Relaxed crystal structures

VO2 (I41/amd), no spin, relaxed in r2SCAN:
{"group": "I4_1/amd", "origin": 1, "cell": {"a": 3.747, "c": 8.967}, "sites": [["V", "4a", 0, 0, 0], ["O", "8e", 0, 0, 0.213]]}

VO2 (Pbcn), no spin, relaxed in r2SCAN:
{"group": "Pbcn", "cell": {"a": 4.451, "b": 5.366, "c": 4.789}, "sites": [["V", "4c", 0, 0.1524, 0.25], ["O", "8d", 0.2689, 0.3643, 0.4131]]}
